Relaxed surfaces of Li2MgGeO4 (Pc)

Miller indices refer to the conventional cell with roughly a = 5.0 Å, b = 5.4 Å, c = 8.1 Å, beta = 128.2°. A slab's termination, or an adsorbate's site, needn't be the most stable one. Unless it was free, the lattice is the bulk crystal's, which may come from another functional.

A (010) slab (4 Ge, 8 Li, 4 Mg and 16 O atoms), relaxed in r2SCAN:
32
Lattice="4.9909 0 0 -0.0199 6.358 0 0 0 23.453" pbc="T T F"
O 3.027 1.453 7.262
O 3.061 4.858 7.285
Mg 4.92 1.59 7.374
Li 4.893 4.767 7.428
Ge 2.484 6.302 8.027
O 0.705 6.353 8.003
Li 2.499 3.207 8.059
O 0.521 3.172 8.261
O 3.015 0.003 9.735
Li 0.01 0.004 9.901
Ge 4.956 3.191 9.943
O 3.203 3.197 9.976
Li 2.502 1.579 10.735
O 0.532 1.74 10.761
O 0.532 4.643 10.758
Mg 2.501 4.809 10.805
Mg 0.015 1.63 12.648
O 3.037 1.464 12.695
Li -0.004 4.758 12.718
O 3.017 4.919 12.692
O 0.717 0.018 13.477
Ge 2.471 0.012 13.51
Li 2.496 3.183 13.552
O 0.51 3.182 13.718
O 3.006 6.351 15.192
Li 0.013 0.028 15.394
Ge -0.002 3.123 15.426
O 3.211 3.174 15.45
Li 2.408 1.588 16.025
Mg 2.415 4.769 16.079
O 0.576 1.679 16.168
O 0.522 4.632 16.191

A (011) slab (6 Ge, 12 Li, 6 Mg and 24 O atoms), relaxed in r2SCAN with the first 16 atoms held:
48
Lattice="4.9909 0 0 -0.0199 8.3853 0 0 0 26.011" pbc="T T F"
Li 2.513 4.151 11.305
O 0.531 4.212 11.409
Mg 0.024 2.331 11.607
O 3.048 2.259 11.77
Mg 2.509 7.132 12.314
O 0.542 6.959 12.361
Ge 4.974 5.311 12.665
O 3.214 5.358 12.696
O 0.728 1.687 13.304
Ge 2.489 1.711 13.355
O 3.051 0.066 13.652
Li 0.011 8.323 13.742
O 0.545 4.77 14.247
Li 2.516 4.662 14.36
O 3.037 2.788 14.629
Li 0.028 2.882 14.706
O 0.52 0.636 7.226
Li 2.381 0.471 7.334
O 2.971 7.071 7.603
Mg 4.871 7.268 7.615
O 0.498 3.413 8.186
O 3.183 1.791 8.41
Mg 2.386 3.514 8.374
Ge 4.955 1.765 8.459
O 0.678 6.474 9.133
Ge 2.433 6.529 9.209
O 3.027 4.896 9.476
Li 4.965 4.755 9.658
O 0.511 1.216 10.034
Li 2.506 1.104 10.298
O 3 7.624 10.434
Li -0.008 7.708 10.672
Li 2.517 7.682 15.527
O 0.535 7.785 15.477
O 3.053 5.817 15.834
Mg 0.04 5.918 15.81
O 0.589 2.135 16.432
Mg 2.545 2.288 16.505
Ge 0.05 0.479 16.819
O 3.276 0.529 16.806
O 0.798 5.218 17.459
Ge 2.573 5.28 17.5
Li 0.022 3.507 17.72
O 3.165 3.648 17.675
O 0.661 8.289 18.305
Li 2.509 8.093 18.408
O 3.18 6.388 18.66
Li 0.04 6.567 18.738

A (032) slab (14 Ge, 28 Li, 14 Mg and 56 O atoms), relaxed in r2SCAN with the first 48 atoms held:
112
Lattice="4.9909 0 0 -0.0598 21.9858 0 0 0 26.953" pbc="T T F"
O 3.017 5.799 11.795
O 0.525 7.817 11.794
Mg 0.024 0.404 11.903
Li 2.513 2.248 11.95
Li 0.008 5.876 11.888
Li 2.496 7.69 11.884
O 3.011 11.545 11.904
O 0.688 13.203 11.867
Ge 2.449 13.216 11.922
Ge 4.935 16.882 11.923
O 0.502 18.558 11.935
Mg 2.47 18.736 11.921
Li -0.009 11.402 11.968
O 3.174 16.922 11.963
O 3.048 0.303 12.05
O 0.531 2.289 12.064
O 2.997 14.034 13.376
O 0.505 16.052 13.375
O 0.669 21.438 13.448
Ge 4.974 3.131 13.504
O 3.214 3.171 13.544
O 0.542 4.807 13.516
Mg 2.509 4.985 13.502
Mg 0.004 8.639 13.484
Li 2.493 10.483 13.531
Li -0.012 14.111 13.469
Li 2.476 15.925 13.465
Li -0.029 19.637 13.549
O 2.991 19.78 13.485
Ge 2.429 21.451 13.503
O 3.028 8.537 13.631
O 0.511 10.524 13.645
O 3.037 0.283 14.957
Li 0.028 0.361 15.05
Li 2.516 2.174 15.046
O 0.545 2.301 14.956
O 0.708 7.687 15.029
Li 0.011 5.886 15.13
O 3.031 6.029 15.066
Ge 2.469 7.7 15.084
O 3.194 11.406 15.125
Ge 4.955 11.366 15.085
O 0.522 13.042 15.097
Mg 2.49 13.22 15.083
Mg -0.016 16.874 15.065
Li 2.473 18.718 15.112
O 3.008 16.772 15.212
O 0.491 18.758 15.226
O 2.951 19.556 7.303
Mg 4.844 19.743 7.335
O 0.468 21.548 7.293
Li 2.327 21.318 7.402
Ge 4.958 0.431 8.709
O 3.189 0.47 8.677
Ge 2.431 18.615 8.733
O 0.657 18.667 8.66
O 0.5 2.107 8.759
O 3.016 17 8.763
O 3.004 5.813 8.893
Mg 4.903 5.988 8.9
Li 2.401 7.621 8.949
O 0.54 7.773 8.909
Mg 2.386 2.156 8.971
Li 4.845 17.006 8.965
O 2.946 19.538 10.16
O 0.455 21.59 10.159
O 3.041 3.318 10.301
O 0.703 4.932 10.252
Ge -0.015 8.653 10.333
O 3.202 8.696 10.268
O 0.523 10.315 10.328
Li 2.464 15.998 10.313
Li 4.976 3.138 10.439
Ge 2.46 4.973 10.364
O 2.988 14.007 10.433
O 0.489 16.041 10.447
Li -0.047 19.607 10.362
Li 2.452 21.385 10.364
Mg 2.411 10.417 10.541
Mg 4.877 14.245 10.516
O 0.561 10.479 16.437
O 3.02 8.542 16.52
Li 2.397 10.372 16.474
O 3.076 14.28 16.537
Li 4.924 14.182 16.602
O 0.718 15.878 16.594
O 0.516 21.278 16.624
O 3.052 3.038 16.722
Mg 0.04 3.133 16.705
Li 0.016 8.677 16.697
Ge 2.492 15.929 16.715
Ge -0.032 19.581 16.722
O 3.193 19.629 16.681
Mg 2.476 21.42 16.705
Li 2.522 4.904 16.761
O 0.524 5.038 16.774
Li 0.016 0.409 18.133
O 3.159 0.553 18.108
Mg 2.452 7.599 18.115
O 3.077 16.756 18.092
Li 4.934 16.979 18.128
Li 2.431 18.51 18.101
O 0.579 18.741 18.085
O 0.794 2.141 18.199
O 0.555 7.55 18.184
Ge 2.57 2.188 18.253
Ge 0.038 5.85 18.298
O 3.254 5.914 18.318
O 3.176 3.051 19.605
O 0.658 5 19.648
Li 0.034 3.215 19.703
Li 2.497 4.752 19.701

A (10-2) slab (6 Ge, 12 Li, 6 Mg and 24 O atoms), relaxed in r2SCAN with the first 18 atoms held:
48
Lattice="5.4671 0 0 0 8.0952 0 0 0 26.0795" pbc="T T F"
Li 0.875 0.002 11.08
Li 4.592 4.049 11.08
O 4.501 0.429 11.635
O 0.966 4.477 11.635
Mg 1.833 2.788 12.069
Mg 3.634 6.836 12.069
O 3.708 3.011 12.558
O 1.759 7.058 12.558
Ge 4.555 1.531 13.009
Ge 0.912 5.578 13.009
O 0.756 1.881 13.43
O 4.711 5.929 13.43
Li 1.774 0.305 14.01
Li 3.693 4.353 14.01
O 3.711 0.739 14.344
O 1.756 4.787 14.344
Li 0.875 3.091 15
Li 4.592 7.139 15
Li 4.75 1.034 7.327
O 4.472 5.735 7.59
O 0.981 1.545 7.657
Mg 3.631 4.332 8.537
Mg 1.928 0.213 8.673
O 3.829 0.173 8.662
O 1.782 4.133 8.742
Ge 0.919 2.684 9.008
Ge 4.635 6.72 8.989
O 4.699 2.974 9.414
O 0.809 7.026 9.516
Li 1.69 5.434 10.142
Li 3.821 1.438 10.179
O 1.749 1.69 10.277
O 3.747 5.805 10.266
O 0.939 7.514 15.395
O 4.447 3.456 15.575
Mg 3.691 1.746 16.074
Mg 1.804 5.893 16.061
O 3.761 6.116 16.276
O 1.797 1.883 16.518
Ge 0.95 0.371 16.902
Ge 4.431 4.619 16.935
O 4.773 0.744 17.325
O 0.671 4.793 17.336
Li 1.77 3.285 17.749
Li 3.68 7.416 17.71
O 1.838 7.39 17.953
O 3.289 4.261 18.191
Li 1.852 5.619 18.611
